Relaxed surfaces of Se8Bi26ThTe11S3 (R3)

Miller indices refer to the conventional cell with roughly a = 11.7 Å, c = 40.7 Å. A slab's termination, or an adsorbate's site, needn't be the most stable one. Unless it was free, the lattice is the bulk crystal's, which may come from another functional.

A (0001) slab (26 Bi, 3 S, 8 Se, 11 Te and 1 Th atoms), relaxed in r2SCAN+rVV10 with the first 21 atoms held:
49
Lattice="11.5838 0 0 -5.7919 10.0319 0 0 0 26.9408" pbc="T T F"
Te 1.603 4.739 12.148
Te -2.489 6.274 12.148
Te 0.886 9.05 12.148
Te 2.503 0.468 12.175
Te 9.927 1.933 12.175
Te 5.792 3.344 12.159
Te 4.946 7.63 12.175
Bi 0 0 13.913
Bi 7.467 1.441 13.864
Bi 3.306 2.845 13.864
Bi -0.776 4.292 13.89
Bi 6.602 5.747 13.864
Bi 2.463 7.213 13.89
Bi -1.687 8.558 13.89
Se 5.013 1.102 15.72
Se 0.739 2.386 15.661
Se 8.123 3.791 15.72
Se 4.239 5.139 15.72
Se -4.095 8.199 15.661
Se 3.356 9.479 15.661
Se 0 6.688 15.774
Bi 7.492 1.432 7.81
Bi 3.286 2.827 7.81
Bi -0.804 4.255 7.796
Bi 6.597 5.772 7.81
Bi 2.509 7.208 7.796
Bi -1.705 8.601 7.796
Se 0 0 8.28
Bi 0 6.688 9.444
Bi 4.989 0.936 9.475
Bi 8.279 3.853 9.475
Bi 4.108 5.243 9.475
Bi 0.834 2.394 9.558
Bi -4.136 8.112 9.558
Bi 3.301 9.557 9.558
Bi 2.494 0.549 17.499
Bi 9.861 1.885 17.499
Bi 1.662 4.739 17.517
Bi -2.519 6.223 17.517
Bi 5.02 7.598 17.499
Bi 0.857 9.102 17.517
Th 5.792 3.344 17.562
S 7.446 1.454 18.736
S 3.328 2.856 18.736
S 6.601 5.721 18.736
Te 0 0 19.168
Te -0.849 4.281 19.167
Te 2.509 7.157 19.167
Te -1.66 8.627 19.167

A (0001) slab (26 Bi, 3 S, 8 Se, 11 Te and 1 Th atoms), relaxed in r2SCAN+rVV10 with the first 21 atoms held:
49
Lattice="11.5838 0 0 -5.7919 10.0319 0 0 0 26.8087" pbc="T T F"
Se 1.697 4.855 11.323
Se -2.436 6.135 11.323
Se 0.739 9.074 11.323
Se 2.331 0.447 11.382
Se 10.031 1.795 11.382
Se 5.792 3.344 11.436
Se 5.013 7.789 11.382
Bi 7.465 1.377 13.119
Bi 3.252 2.878 13.119
Bi -0.79 4.231 13.119
Bi 6.659 5.776 13.119
Bi 2.523 7.232 13.119
Bi -1.733 8.601 13.119
Th 0 0 13.228
S 0.79 2.374 14.43
S -4.131 8.16 14.43
S 3.341 9.529 14.43
Te 4.957 0.974 14.793
Te 8.262 3.806 14.793
Te 4.157 5.252 14.793
Te 0 6.688 14.787
Te 0 0 7.816
Te 7.384 1.42 7.822
Te 3.329 2.927 7.822
Te -0.854 4.291 7.814
Te 6.662 5.685 7.822
Te 2.503 7.147 7.814
Te -1.649 8.626 7.814
Bi 4.997 0.958 9.523
Bi 0.819 2.417 9.478
Bi 8.256 3.848 9.523
Bi 4.123 5.226 9.523
Bi 0 6.688 9.529
Bi -4.108 8.114 9.478
Bi 3.289 9.532 9.478
Bi 2.427 0.481 17.27
Bi 9.954 1.861 17.27
Bi 1.676 4.769 17.299
Bi -2.5 6.196 17.299
Bi 4.995 7.69 17.27
Bi 0.824 9.099 17.299
Se 5.792 3.344 17.624
Bi 7.44 1.5 18.957
Bi 3.371 2.839 18.957
Bi -0.834 4.253 18.968
Bi 6.565 5.693 18.957
Bi 2.526 7.183 18.968
Bi -1.692 8.628 18.968
Bi 0 0 19.077
